Relaxed structures from a DFT study of InEt3 adsorbed on bare Cu(111)

They can include metastable forms and reference structures, such as a clean host or a free molecule. Learned potentials proposed many of the starting structures, and made any amorphous part.

A slab (C6Cu108H15In), relaxed in r2SCAN+rVV10 with the first 54 atoms held:
130
Lattice="13.0813 0 0 -6.5407 11.3288 0 0 0 30" pbc="T T F"
Cu 2.907 0 5
Cu 7.267 0 5
Cu 11.628 0 5
Cu 0.727 1.259 5
Cu 5.087 1.259 5
Cu 9.448 1.259 5
Cu -1.454 2.518 5
Cu 2.907 2.518 5
Cu 7.267 2.518 5
Cu 0.727 3.776 5
Cu 5.087 3.776 5
Cu 9.448 3.776 5
Cu -1.454 5.035 5
Cu 2.907 5.035 5
Cu 7.267 5.035 5
Cu -3.634 6.294 5
Cu 0.727 6.294 5
Cu 5.087 6.294 5
Cu -1.454 7.553 5
Cu 2.907 7.553 5
Cu 7.267 7.553 5
Cu -3.634 8.811 5
Cu 0.727 8.811 5
Cu 5.087 8.811 5
Cu -5.814 10.07 5
Cu -1.454 10.07 5
Cu 2.907 10.07 5
Cu 1.454 0 7.056
Cu 5.814 0 7.056
Cu 10.174 0 7.056
Cu -0.727 1.259 7.056
Cu 3.634 1.259 7.056
Cu 7.994 1.259 7.056
Cu 1.454 2.518 7.056
Cu 5.814 2.518 7.056
Cu 10.174 2.518 7.056
Cu -0.727 3.776 7.056
Cu 3.634 3.776 7.056
Cu 7.994 3.776 7.056
Cu -2.907 5.035 7.056
Cu 1.454 5.035 7.056
Cu 5.814 5.035 7.056
Cu -0.727 6.294 7.056
Cu 3.634 6.294 7.056
Cu 7.994 6.294 7.056
Cu -2.907 7.553 7.056
Cu 1.454 7.553 7.056
Cu 5.814 7.553 7.056
Cu -5.087 8.811 7.056
Cu -0.727 8.811 7.056
Cu 3.634 8.811 7.056
Cu -2.907 10.07 7.056
Cu 1.454 10.07 7.056
Cu 5.814 10.07 7.056
Cu 2.175 1.247 9.098
Cu 6.533 1.243 9.098
Cu 10.896 1.247 9.102
Cu -0.011 2.503 9.107
Cu 4.355 2.505 9.099
Cu 8.714 2.509 9.106
Cu 2.171 3.763 9.1
Cu 6.535 3.762 9.102
Cu 10.893 3.762 9.101
Cu -0.008 5.024 9.098
Cu 4.355 5.023 9.099
Cu 8.712 5.02 9.1
Cu -2.185 6.279 9.104
Cu 2.177 6.28 9.096
Cu 6.532 6.284 9.095
Cu -0.009 7.539 9.102
Cu 4.353 7.539 9.101
Cu 8.714 7.538 9.1
Cu -2.189 8.8 9.099
Cu 2.172 8.796 9.099
Cu 6.532 8.8 9.099
Cu -4.369 10.059 9.099
Cu -0.008 10.055 9.098
Cu 4.351 10.053 9.095
Cu -2.188 11.316 9.097
Cu 2.173 11.316 9.099
Cu 6.534 11.318 9.102
Cu 0.726 1.233 11.136
Cu 5.073 1.238 11.137
Cu 9.43 1.232 11.131
Cu 2.9 2.498 11.135
Cu 7.247 2.494 11.136
Cu 0.724 3.757 11.133
Cu 5.072 3.758 11.139
Cu -1.454 5.017 11.145
Cu 2.898 5.017 11.138
Cu 7.243 5.024 11.126
Cu 0.729 6.282 11.127
Cu 5.074 6.275 11.14
Cu 9.434 6.283 11.132
Cu -1.463 7.544 11.137
Cu 2.898 7.535 11.14
Cu 7.254 7.534 11.137
Cu -3.647 8.795 11.136
Cu 0.719 8.795 11.139
Cu 5.077 8.788 11.14
Cu 2.896 10.048 11.137
Cu 7.258 10.046 11.14
Cu -1.463 10.054 11.136
Cu -3.642 11.306 11.138
Cu 0.714 11.305 11.135
Cu 5.077 11.293 11.126
Cu 11.61 2.491 11.158
Cu 9.434 3.767 11.153
H 0.665 1.775 13.437
H 7.759 2.331 13.436
H -1.825 7.213 13.439
In -2.17 3.782 13.526
H 11.343 0.956 13.623
H 8.267 4.809 13.662
H 0.057 5.529 13.707
C 11.709 1.8 14.217
C 8.808 4.061 14.251
C -0.872 5.442 14.279
C 0.133 1.746 14.403
C 8.003 2.785 14.411
C -1.57 6.782 14.421
H 0.458 0.828 14.906
H 7.047 2.955 14.919
H -0.948 7.525 14.933
H 8.545 2.019 14.972
H 0.511 2.594 14.981
H -2.514 6.705 14.969
H 11.192 1.741 15.184
H 9.008 4.522 15.226
H -0.592 5.041 15.261

A slab (C6Cu108H15In), relaxed in r2SCAN+rVV10 with the first 54 atoms held:
130
Lattice="13.0813 0 0 -6.5407 11.3288 0 0 0 30" pbc="T T F"
Cu 2.907 0 5
Cu 7.267 0 5
Cu 11.628 0 5
Cu 0.727 1.259 5
Cu 5.087 1.259 5
Cu 9.448 1.259 5
Cu -1.454 2.518 5
Cu 2.907 2.518 5
Cu 7.267 2.518 5
Cu 0.727 3.776 5
Cu 5.087 3.776 5
Cu 9.448 3.776 5
Cu -1.454 5.035 5
Cu 2.907 5.035 5
Cu 7.267 5.035 5
Cu -3.634 6.294 5
Cu 0.727 6.294 5
Cu 5.087 6.294 5
Cu -1.454 7.553 5
Cu 2.907 7.553 5
Cu 7.267 7.553 5
Cu -3.634 8.811 5
Cu 0.727 8.811 5
Cu 5.087 8.811 5
Cu -5.814 10.07 5
Cu -1.454 10.07 5
Cu 2.907 10.07 5
Cu 1.454 0 7.056
Cu 5.814 0 7.056
Cu 10.174 0 7.056
Cu -0.727 1.259 7.056
Cu 3.634 1.259 7.056
Cu 7.994 1.259 7.056
Cu 1.454 2.518 7.056
Cu 5.814 2.518 7.056
Cu 10.174 2.518 7.056
Cu -0.727 3.776 7.056
Cu 3.634 3.776 7.056
Cu 7.994 3.776 7.056
Cu -2.907 5.035 7.056
Cu 1.454 5.035 7.056
Cu 5.814 5.035 7.056
Cu -0.727 6.294 7.056
Cu 3.634 6.294 7.056
Cu 7.994 6.294 7.056
Cu -2.907 7.553 7.056
Cu 1.454 7.553 7.056
Cu 5.814 7.553 7.056
Cu -5.087 8.811 7.056
Cu -0.727 8.811 7.056
Cu 3.634 8.811 7.056
Cu -2.907 10.07 7.056
Cu 1.454 10.07 7.056
Cu 5.814 10.07 7.056
Cu 6.534 1.243 9.101
Cu 10.894 1.25 9.096
Cu 2.169 1.252 9.09
Cu -0.012 2.506 9.095
Cu 4.354 2.503 9.103
Cu 8.712 2.504 9.101
Cu 2.17 3.765 9.1
Cu 6.531 3.761 9.097
Cu 10.893 3.765 9.101
Cu -0.009 5.023 9.099
Cu 4.353 5.019 9.096
Cu 8.71 5.019 9.092
Cu -2.18 6.286 9.098
Cu 2.171 6.281 9.101
Cu 6.543 6.3 9.129
Cu -0.007 7.542 9.092
Cu 4.354 7.535 9.091
Cu 8.711 7.541 9.109
Cu -2.206 8.798 9.127
Cu 2.171 8.8 9.101
Cu 6.533 8.799 9.104
Cu -4.366 10.057 9.104
Cu -0.004 10.057 9.07
Cu 4.351 10.062 9.093
Cu -2.181 11.315 9.096
Cu 2.171 11.316 9.101
Cu 6.547 11.291 9.134
Cu 2.908 0.025 11.101
Cu 0.716 1.246 11.128
Cu 9.437 1.241 11.141
Cu 5.087 1.256 11.149
Cu 2.896 2.512 11.141
Cu 7.261 2.501 11.142
Cu 11.616 2.5 11.138
Cu 0.716 3.757 11.138
Cu 5.079 3.763 11.14
Cu 9.439 3.752 11.14
Cu -1.457 5.015 11.143
Cu 2.895 5.016 11.14
Cu 7.26 5.014 11.131
Cu 9.459 6.247 11.102
Cu 0.713 6.274 11.138
Cu 5.066 6.272 11.135
Cu 2.892 7.525 11.135
Cu 0.72 8.785 11.126
Cu 5.03 8.796 11.107
Cu -1.462 10.061 11.128
Cu 2.891 10.061 11.144
Cu 0.715 11.313 11.145
Cu 5.073 11.312 11.128
Cu -1.456 7.538 11.16
Cu 7.238 7.544 11.197
Cu -3.647 8.812 11.193
Cu 7.275 10.02 11.221
C 7.964 8.792 12.928
H 7.547 7.8 13.19
H -4.047 8.686 13.192
In -0.117 9.867 13.402
H -5.333 10.827 13.733
H 4.933 1.426 13.794
H 6.258 9.887 13.763
C 7.342 9.823 13.884
H -2.728 10.502 14.034
H 1.871 8.18 14.204
H 2.433 9.841 14.315
C 1.608 9.173 14.579
C -1.794 10.721 14.556
C 4.927 0.892 14.752
H 7.545 9.54 14.924
H 5.866 1.135 15.258
H 4.115 1.322 15.348
H -1.805 10.188 15.512
C 1.321 9.172 16.074
H 0.503 8.494 16.329
H 1.043 10.164 16.436
H 2.196 8.851 16.651

A slab (C6Cu108H15In), relaxed in r2SCAN+rVV10 with the first 54 atoms held:
130
Lattice="13.0813 0 0 -6.5407 11.3288 0 0 0 30" pbc="T T F"
Cu 2.907 0 5
Cu 7.267 0 5
Cu 11.628 0 5
Cu 0.727 1.259 5
Cu 5.087 1.259 5
Cu 9.448 1.259 5
Cu -1.454 2.518 5
Cu 2.907 2.518 5
Cu 7.267 2.518 5
Cu 0.727 3.776 5
Cu 5.087 3.776 5
Cu 9.448 3.776 5
Cu -1.454 5.035 5
Cu 2.907 5.035 5
Cu 7.267 5.035 5
Cu -3.634 6.294 5
Cu 0.727 6.294 5
Cu 5.087 6.294 5
Cu -1.454 7.553 5
Cu 2.907 7.553 5
Cu 7.267 7.553 5
Cu -3.634 8.811 5
Cu 0.727 8.811 5
Cu 5.087 8.811 5
Cu -5.814 10.07 5
Cu -1.454 10.07 5
Cu 2.907 10.07 5
Cu 1.454 0 7.056
Cu 5.814 0 7.056
Cu 10.174 0 7.056
Cu -0.727 1.259 7.056
Cu 3.634 1.259 7.056
Cu 7.994 1.259 7.056
Cu 1.454 2.518 7.056
Cu 5.814 2.518 7.056
Cu 10.174 2.518 7.056
Cu -0.727 3.776 7.056
Cu 3.634 3.776 7.056
Cu 7.994 3.776 7.056
Cu -2.907 5.035 7.056
Cu 1.454 5.035 7.056
Cu 5.814 5.035 7.056
Cu -0.727 6.294 7.056
Cu 3.634 6.294 7.056
Cu 7.994 6.294 7.056
Cu -2.907 7.553 7.056
Cu 1.454 7.553 7.056
Cu 5.814 7.553 7.056
Cu -5.087 8.811 7.056
Cu -0.727 8.811 7.056
Cu 3.634 8.811 7.056
Cu -2.907 10.07 7.056
Cu 1.454 10.07 7.056
Cu 5.814 10.07 7.056
Cu 2.172 1.247 9.097
Cu 6.532 1.244 9.1
Cu 10.891 1.242 9.099
Cu -0.01 2.509 9.11
Cu 4.353 2.505 9.1
Cu 8.71 2.5 9.097
Cu 2.17 3.764 9.104
Cu 6.534 3.762 9.1
Cu 10.893 3.761 9.101
Cu -0.006 5.019 9.091
Cu 4.357 5.022 9.097
Cu 8.716 5.023 9.104
Cu -2.191 6.281 9.091
Cu 2.173 6.281 9.103
Cu 6.535 6.28 9.097
Cu -0.005 7.541 9.092
Cu 4.356 7.539 9.1
Cu 8.718 7.538 9.11
Cu -2.188 8.798 9.103
Cu 2.17 8.794 9.109
Cu 6.535 8.799 9.099
Cu -4.37 10.06 9.1
Cu -0.009 10.054 9.103
Cu 4.352 10.054 9.099
Cu -2.19 11.319 9.097
Cu 2.171 11.313 9.097
Cu 6.532 11.317 9.099
Cu 0.715 1.237 11.137
Cu 5.074 1.242 11.14
Cu 9.429 1.232 11.136
Cu 2.896 2.499 11.14
Cu 7.253 2.495 11.139
Cu 11.607 2.486 11.137
Cu 9.428 3.746 11.129
Cu 5.078 3.755 11.14
Cu -1.467 5.011 11.121
Cu 2.906 5.012 11.131
Cu 7.255 5.013 11.139
Cu 0.717 6.274 11.128
Cu 5.083 6.271 11.137
Cu -1.463 7.535 11.129
Cu 2.908 7.531 11.139
Cu 7.255 7.533 11.138
Cu -3.649 8.803 11.138
Cu 0.711 8.795 11.149
Cu 5.08 8.792 11.139
Cu 2.896 10.049 11.138
Cu -1.468 10.061 11.131
Cu 7.253 10.053 11.139
Cu -3.647 11.317 11.137
Cu 0.713 11.309 11.14
Cu 5.074 11.304 11.138
Cu 0.719 3.761 11.154
Cu 9.438 6.268 11.154
H 11.335 2.92 13.454
In -0.761 6.219 13.531
H 2.575 7.06 13.452
H -3.098 8.73 13.478
H 0.648 3.76 13.629
H -3.601 6.235 13.604
H 0.63 8.681 13.698
C -0.155 4.182 14.246
C -2.834 6.703 14.236
C 0.684 7.756 14.284
C -1.298 3.199 14.421
C 2.114 7.268 14.431
C -3.102 8.184 14.434
H -0.977 2.265 14.895
H 2.757 8.004 14.926
H -4.077 8.374 14.897
H 10.97 3.614 15.022
H 2.176 6.336 14.999
H -2.34 8.66 15.058
H 0.303 4.429 15.212
H -2.861 6.165 15.191
H 0.245 7.986 15.262

A slab (C6Cu108H15In), relaxed in r2SCAN+rVV10 with the first 54 atoms held:
130
Lattice="13.0813 0 0 -6.5407 11.3288 0 0 0 30" pbc="T T F"
Cu 2.907 0 5
Cu 7.267 0 5
Cu 11.628 0 5
Cu 0.727 1.259 5
Cu 5.087 1.259 5
Cu 9.448 1.259 5
Cu -1.454 2.518 5
Cu 2.907 2.518 5
Cu 7.267 2.518 5
Cu 0.727 3.776 5
Cu 5.087 3.776 5
Cu 9.448 3.776 5
Cu -1.454 5.035 5
Cu 2.907 5.035 5
Cu 7.267 5.035 5
Cu -3.634 6.294 5
Cu 0.727 6.294 5
Cu 5.087 6.294 5
Cu -1.454 7.553 5
Cu 2.907 7.553 5
Cu 7.267 7.553 5
Cu -3.634 8.811 5
Cu 0.727 8.811 5
Cu 5.087 8.811 5
Cu -5.814 10.07 5
Cu -1.454 10.07 5
Cu 2.907 10.07 5
Cu 1.454 0 7.056
Cu 5.814 0 7.056
Cu 10.174 0 7.056
Cu -0.727 1.259 7.056
Cu 3.634 1.259 7.056
Cu 7.994 1.259 7.056
Cu 1.454 2.518 7.056
Cu 5.814 2.518 7.056
Cu 10.174 2.518 7.056
Cu -0.727 3.776 7.056
Cu 3.634 3.776 7.056
Cu 7.994 3.776 7.056
Cu -2.907 5.035 7.056
Cu 1.454 5.035 7.056
Cu 5.814 5.035 7.056
Cu -0.727 6.294 7.056
Cu 3.634 6.294 7.056
Cu 7.994 6.294 7.056
Cu -2.907 7.553 7.056
Cu 1.454 7.553 7.056
Cu 5.814 7.553 7.056
Cu -5.087 8.811 7.056
Cu -0.727 8.811 7.056
Cu 3.634 8.811 7.056
Cu -2.907 10.07 7.056
Cu 1.454 10.07 7.056
Cu 5.814 10.07 7.056
Cu 2.174 1.246 9.095
Cu 6.531 1.243 9.097
Cu 10.902 1.269 9.129
Cu -0.017 2.505 9.112
Cu 4.354 2.504 9.098
Cu 8.712 2.504 9.095
Cu 2.171 3.765 9.096
Cu 6.529 3.762 9.098
Cu 10.894 3.765 9.109
Cu -0.025 5.022 9.12
Cu 4.356 5.023 9.098
Cu 8.713 5.031 9.099
Cu -2.177 6.254 9.117
Cu 2.175 6.281 9.093
Cu 6.536 6.286 9.103
Cu -0.014 7.541 9.097
Cu 4.352 7.543 9.099
Cu 8.713 7.544 9.079
Cu -2.192 8.797 9.087
Cu 2.176 8.798 9.096
Cu 6.533 8.803 9.102
Cu -4.367 10.052 9.105
Cu -0.013 10.053 9.104
Cu 4.351 10.062 9.096
Cu -2.192 11.315 9.102
Cu 2.171 11.311 9.092
Cu 6.533 11.316 9.098
Cu 0.728 1.23 11.127
Cu 5.074 1.241 11.136
Cu 9.418 1.229 11.123
Cu 2.903 2.494 11.137
Cu 7.243 2.494 11.137
Cu 0.76 3.757 11.12
Cu 5.072 3.759 11.139
Cu 9.392 3.759 11.11
Cu 2.904 5.023 11.136
Cu 7.239 5.018 11.136
Cu 0.728 6.285 11.117
Cu 5.07 6.282 11.134
Cu 9.42 6.293 11.118
Cu -1.455 7.522 11.123
Cu 2.899 7.538 11.14
Cu 7.248 7.547 11.137
Cu 0.726 8.797 11.128
Cu 5.073 8.802 11.138
Cu -1.467 10.051 11.138
Cu 2.897 10.054 11.138
Cu 7.256 10.053 11.145
Cu -3.645 11.307 11.143
Cu 0.712 11.309 11.136
Cu 5.078 11.316 11.132
Cu -1.46 2.527 11.221
Cu -3.65 8.796 11.154
Cu -1.486 4.972 11.297
C -1.641 3.773 13.047
H 11.436 2.673 13.199
H 10.448 4.076 13.402
In -2.824 7.406 13.405
H 7.669 5.117 13.637
H -1.294 10.346 13.635
H 0.442 3.964 13.682
H 6.933 6.702 13.84
C -0.545 4.357 13.946
H -0.474 5.446 13.876
H -0.2 8.086 13.96
C 7.531 5.94 14.351
C -1.127 8.342 14.479
C -1.285 9.849 14.615
C 8.857 6.491 14.835
H -0.733 4.105 14.997
H -2.214 10.128 15.118
H 6.921 5.548 15.173
H -0.459 10.294 15.181
H 9.458 5.72 15.329
H -1.114 7.852 15.457
H 8.711 7.29 15.57

A slab (C6Cu108H15In), relaxed in r2SCAN+rVV10 with the first 54 atoms held:
130
Lattice="13.0813 0 0 -6.5407 11.3288 0 0 0 30" pbc="T T F"
Cu 2.907 0 5
Cu 7.267 0 5
Cu 11.628 0 5
Cu 0.727 1.259 5
Cu 5.087 1.259 5
Cu 9.448 1.259 5
Cu -1.454 2.518 5
Cu 2.907 2.518 5
Cu 7.267 2.518 5
Cu 0.727 3.776 5
Cu 5.087 3.776 5
Cu 9.448 3.776 5
Cu -1.454 5.035 5
Cu 2.907 5.035 5
Cu 7.267 5.035 5
Cu -3.634 6.294 5
Cu 0.727 6.294 5
Cu 5.087 6.294 5
Cu -1.454 7.553 5
Cu 2.907 7.553 5
Cu 7.267 7.553 5
Cu -3.634 8.811 5
Cu 0.727 8.811 5
Cu 5.087 8.811 5
Cu -5.814 10.07 5
Cu -1.454 10.07 5
Cu 2.907 10.07 5
Cu 1.454 0 7.056
Cu 5.814 0 7.056
Cu 10.174 0 7.056
Cu -0.727 1.259 7.056
Cu 3.634 1.259 7.056
Cu 7.994 1.259 7.056
Cu 1.454 2.518 7.056
Cu 5.814 2.518 7.056
Cu 10.174 2.518 7.056
Cu -0.727 3.776 7.056
Cu 3.634 3.776 7.056
Cu 7.994 3.776 7.056
Cu -2.907 5.035 7.056
Cu 1.454 5.035 7.056
Cu 5.814 5.035 7.056
Cu -0.727 6.294 7.056
Cu 3.634 6.294 7.056
Cu 7.994 6.294 7.056
Cu -2.907 7.553 7.056
Cu 1.454 7.553 7.056
Cu 5.814 7.553 7.056
Cu -5.087 8.811 7.056
Cu -0.727 8.811 7.056
Cu 3.634 8.811 7.056
Cu -2.907 10.07 7.056
Cu 1.454 10.07 7.056
Cu 5.814 10.07 7.056
Cu 2.177 1.248 9.094
Cu 6.543 1.234 9.121
Cu 10.897 1.243 9.081
Cu -0.009 2.505 9.102
Cu 4.353 2.511 9.088
Cu 8.714 2.505 9.091
Cu 2.175 3.769 9.096
Cu 6.533 3.764 9.099
Cu 10.893 3.76 9.088
Cu -0.014 5.022 9.097
Cu 4.353 5.029 9.1
Cu 8.713 5.014 9.104
Cu -2.193 6.275 9.093
Cu 2.172 6.282 9.095
Cu 6.533 6.282 9.1
Cu 4.354 7.544 9.096
Cu 8.712 7.535 9.097
Cu -0.003 7.556 9.118
Cu -2.185 8.805 9.111
Cu 2.156 8.802 9.119
Cu 6.536 8.799 9.103
Cu -4.37 10.057 9.098
Cu -0.011 10.057 9.095
Cu 4.357 10.06 9.094
Cu -2.18 11.303 9.115
Cu 2.166 11.319 9.114
Cu 6.533 11.318 9.106
Cu 0.729 1.24 11.134
Cu 9.443 1.239 11.134
Cu 5.051 1.273 11.106
Cu 2.892 2.506 11.137
Cu 7.253 2.506 11.134
Cu 11.629 2.499 11.126
Cu 0.728 3.768 11.125
Cu 5.071 3.771 11.134
Cu -1.467 5.013 11.143
Cu 2.897 5.024 11.14
Cu 7.255 5.019 11.139
Cu 0.717 6.281 11.121
Cu 5.074 6.282 11.14
Cu 9.427 6.268 11.144
Cu -1.489 7.5 11.116
Cu 2.895 7.537 11.125
Cu 7.256 7.534 11.141
Cu -3.655 8.789 11.131
Cu 5.085 8.792 11.14
Cu 2.941 10.051 11.121
Cu 7.255 10.053 11.143
Cu -3.648 11.309 11.133
Cu 9.44 3.76 11.155
Cu 0.689 8.832 11.219
Cu -1.462 10.037 11.191
Cu 0.723 11.29 11.184
Cu 5.083 11.321 11.157
C 0.009 10.061 12.932
H -1.06 10.16 13.2
H 0.423 11.055 13.188
In 10.305 2.37 13.415
H 6.943 2.162 13.456
H -0.916 5.078 13.713
H 0.222 8.033 13.751
H 1.721 8.96 13.75
H -0.079 2.697 13.936
C 0.64 9.035 13.887
C 7.301 2.396 14.472
C -0.959 3.04 14.484
H 7.324 3.486 14.542
H 8.612 0.679 14.696
C 8.656 1.771 14.749
C -0.941 4.549 14.676
H 0.456 9.329 14.927
H 6.529 2.036 15.161
H -1.821 4.912 15.215
H -0.058 4.874 15.237
H -0.987 2.515 15.444
H 9.013 2.031 15.75

A slab (C6Cu108H15In), relaxed in rev-vdW-DF2 with the first 54 atoms held:
130
Lattice="13.2553 0 0 -6.6277 11.4794 0 0 0 30.399" pbc="T T F"
Cu 2.946 0 5.066
Cu 7.364 0 5.066
Cu 11.783 0 5.066
Cu 0.737 1.276 5.066
Cu 5.155 1.276 5.066
Cu 9.574 1.276 5.066
Cu -1.473 2.551 5.066
Cu 2.946 2.551 5.066
Cu 7.364 2.551 5.066
Cu 0.737 3.826 5.066
Cu 5.155 3.826 5.066
Cu 9.574 3.826 5.066
Cu -1.473 5.102 5.066
Cu 2.946 5.102 5.066
Cu 7.364 5.102 5.066
Cu -3.682 6.378 5.066
Cu 0.737 6.378 5.066
Cu 5.155 6.378 5.066
Cu -1.473 7.654 5.066
Cu 2.946 7.654 5.066
Cu 7.364 7.654 5.066
Cu -3.682 8.928 5.066
Cu 0.737 8.928 5.066
Cu 5.155 8.928 5.066
Cu -5.891 10.204 5.066
Cu -1.473 10.204 5.066
Cu 2.946 10.204 5.066
Cu 1.473 0 7.15
Cu 5.891 0 7.15
Cu 10.309 0 7.15
Cu -0.737 1.276 7.15
Cu 3.682 1.276 7.15
Cu 8.1 1.276 7.15
Cu 1.473 2.551 7.15
Cu 5.891 2.551 7.15
Cu 10.309 2.551 7.15
Cu -0.737 3.826 7.15
Cu 3.682 3.826 7.15
Cu 8.1 3.826 7.15
Cu -2.946 5.102 7.15
Cu 1.473 5.102 7.15
Cu 5.891 5.102 7.15
Cu -0.737 6.378 7.15
Cu 3.682 6.378 7.15
Cu 8.1 6.378 7.15
Cu -2.946 7.654 7.15
Cu 1.473 7.654 7.15
Cu 5.891 7.654 7.15
Cu -5.155 8.928 7.15
Cu -0.737 8.928 7.15
Cu 3.682 8.928 7.15
Cu -2.946 10.204 7.15
Cu 1.473 10.204 7.15
Cu 5.891 10.204 7.15
Cu 2.202 1.259 9.216
Cu 6.617 1.255 9.216
Cu 11.038 1.26 9.22
Cu -0.014 2.532 9.224
Cu 4.41 2.534 9.219
Cu 8.828 2.538 9.224
Cu 2.197 3.809 9.219
Cu 6.619 3.808 9.219
Cu 11.036 3.808 9.222
Cu -0.012 5.086 9.219
Cu 4.41 5.085 9.219
Cu 8.827 5.082 9.22
Cu -2.216 6.357 9.223
Cu 2.203 6.36 9.216
Cu 6.617 6.364 9.215
Cu -0.011 7.635 9.219
Cu 4.409 7.635 9.22
Cu 8.828 7.634 9.219
Cu -2.221 8.913 9.217
Cu 2.199 8.91 9.219
Cu 6.617 8.912 9.219
Cu -4.429 10.188 9.218
Cu -0.01 10.185 9.218
Cu 4.406 10.183 9.215
Cu -2.219 11.462 9.217
Cu 2.2 11.463 9.218
Cu 6.618 11.463 9.219
Cu 0.73 1.244 11.28
Cu 5.137 1.248 11.287
Cu 9.553 1.244 11.281
Cu 2.933 2.525 11.286
Cu 7.34 2.521 11.28
Cu 11.762 2.519 11.306
Cu 0.727 3.799 11.283
Cu 5.136 3.8 11.289
Cu 9.557 3.807 11.306
Cu -1.48 5.075 11.304
Cu 2.932 5.076 11.288
Cu 7.337 5.082 11.274
Cu 0.732 6.358 11.275
Cu 5.137 6.352 11.29
Cu 9.557 6.358 11.283
Cu -1.487 7.636 11.281
Cu 2.932 7.628 11.29
Cu 7.347 7.627 11.288
Cu -3.699 8.905 11.286
Cu 0.723 8.904 11.289
Cu 5.141 8.899 11.289
Cu -1.487 10.181 11.287
Cu 2.931 10.176 11.288
Cu 7.35 10.174 11.29
Cu 5.14 11.44 11.274
Cu -3.695 11.451 11.288
Cu 0.72 11.451 11.286
H 0.621 1.798 13.695
H 7.912 2.326 13.712
In 11.046 3.812 13.733
H -1.896 7.266 13.708
H 8.381 4.836 13.842
H 11.457 0.987 13.855
H 0.021 5.585 13.875
C 11.829 1.824 14.466
C 8.929 4.111 14.464
C -0.892 5.484 14.483
C 0.08 1.765 14.662
C 8.142 2.827 14.673
C -1.601 6.815 14.676
H 0.398 0.835 15.166
H 7.173 3.01 15.171
H -0.961 7.557 15.186
H 8.693 2.094 15.282
H 0.459 2.61 15.258
H -2.525 6.716 15.266
H 11.295 1.773 15.433
H 9.142 4.615 15.424
H -0.581 5.049 15.45

A slab (C6Cu108H15In), relaxed in vdW-DF2 with the first 54 atoms held:
130
Lattice="13.7917 0 0 -6.8958 11.9439 0 0 0 31.629" pbc="T T F"
Cu 3.065 0 5.271
Cu 7.662 0 5.271
Cu 12.259 0 5.271
Cu 0.766 1.327 5.271
Cu 5.363 1.327 5.271
Cu 9.961 1.327 5.271
Cu -1.533 2.655 5.271
Cu 3.065 2.655 5.271
Cu 7.662 2.655 5.271
Cu 0.767 3.981 5.271
Cu 5.363 3.981 5.271
Cu 9.961 3.981 5.271
Cu -1.533 5.308 5.271
Cu 3.065 5.308 5.271
Cu 7.662 5.308 5.271
Cu -3.831 6.636 5.271
Cu 0.766 6.636 5.271
Cu 5.363 6.636 5.271
Cu -1.533 7.963 5.271
Cu 3.065 7.963 5.271
Cu 7.662 7.963 5.271
Cu -3.831 9.289 5.271
Cu 0.767 9.289 5.271
Cu 5.363 9.289 5.271
Cu -6.13 10.617 5.271
Cu -1.533 10.617 5.271
Cu 3.065 10.617 5.271
Cu 1.533 0 7.439
Cu 6.13 0 7.439
Cu 10.726 0 7.439
Cu -0.766 1.327 7.439
Cu 3.831 1.327 7.439
Cu 8.428 1.327 7.439
Cu 1.533 2.655 7.439
Cu 6.13 2.655 7.439
Cu 10.726 2.655 7.439
Cu -0.766 3.981 7.439
Cu 3.831 3.981 7.439
Cu 8.428 3.981 7.439
Cu -3.065 5.308 7.439
Cu 1.533 5.308 7.439
Cu 6.13 5.308 7.439
Cu -0.767 6.636 7.439
Cu 3.831 6.636 7.439
Cu 8.428 6.636 7.439
Cu -3.065 7.963 7.439
Cu 1.533 7.963 7.439
Cu 6.13 7.963 7.439
Cu -5.363 9.289 7.439
Cu -0.767 9.289 7.439
Cu 3.831 9.289 7.439
Cu -3.065 10.617 7.439
Cu 1.533 10.617 7.439
Cu 6.13 10.617 7.439
Cu 2.286 1.299 9.587
Cu 6.88 1.296 9.588
Cu 11.48 1.301 9.59
Cu -0.02 2.623 9.591
Cu 4.584 2.626 9.589
Cu 9.18 2.63 9.592
Cu 2.283 3.953 9.587
Cu 6.881 3.953 9.589
Cu 11.477 3.952 9.586
Cu -0.019 5.281 9.59
Cu 4.583 5.28 9.589
Cu 9.179 5.276 9.591
Cu -2.311 6.603 9.592
Cu 2.286 6.606 9.587
Cu 6.88 6.61 9.587
Cu -0.016 7.934 9.589
Cu 4.582 7.934 9.591
Cu 9.179 7.934 9.587
Cu -2.316 9.262 9.589
Cu 2.282 9.26 9.59
Cu 6.88 9.262 9.589
Cu -4.613 10.589 9.589
Cu -0.016 10.587 9.589
Cu 4.579 10.585 9.586
Cu -2.314 11.915 9.589
Cu 2.282 11.914 9.586
Cu 6.881 11.915 9.588
Cu 0.748 1.282 11.739
Cu 5.339 1.283 11.75
Cu 9.931 1.276 11.733
Cu 3.046 2.611 11.748
Cu 7.636 2.609 11.739
Cu 0.752 3.935 11.733
Cu 3.044 5.265 11.748
Cu 7.634 5.269 11.738
Cu 0.75 6.596 11.736
Cu 9.935 6.601 11.736
Cu -1.556 7.921 11.742
Cu -3.856 9.249 11.748
Cu 3.04 10.572 11.749
Cu -3.853 11.9 11.749
Cu 0.741 11.898 11.748
Cu 5.34 11.892 11.734
Cu 12.229 2.619 11.767
Cu 5.34 3.938 11.751
Cu 9.95 3.939 11.765
Cu -1.56 5.252 11.764
Cu 5.34 6.593 11.752
Cu 3.042 7.92 11.751
Cu 7.638 7.921 11.75
Cu 0.743 9.246 11.752
Cu 5.34 9.245 11.751
Cu -1.555 10.574 11.75
Cu 7.639 10.573 11.751
H 0.534 1.785 14.448
H 11.885 1.02 14.477
H 8.344 2.479 14.468
H 8.895 4.976 14.499
H 0.024 5.595 14.48
H -1.867 7.316 14.482
In 11.537 3.863 14.632
C 12.262 1.757 15.19
C 9.353 4.281 15.206
C -0.797 5.541 15.199
C -0.01 1.633 15.387
C 8.493 3.023 15.407
C -1.456 6.914 15.414
H 0.272 0.642 15.763
H 7.497 3.269 15.796
H -0.741 7.654 15.794
H 11.728 1.59 16.132
H 8.953 2.323 16.112
H 0.37 2.372 16.099
H 9.481 4.825 16.149
H -0.376 5.156 16.134
H -2.282 6.861 16.13
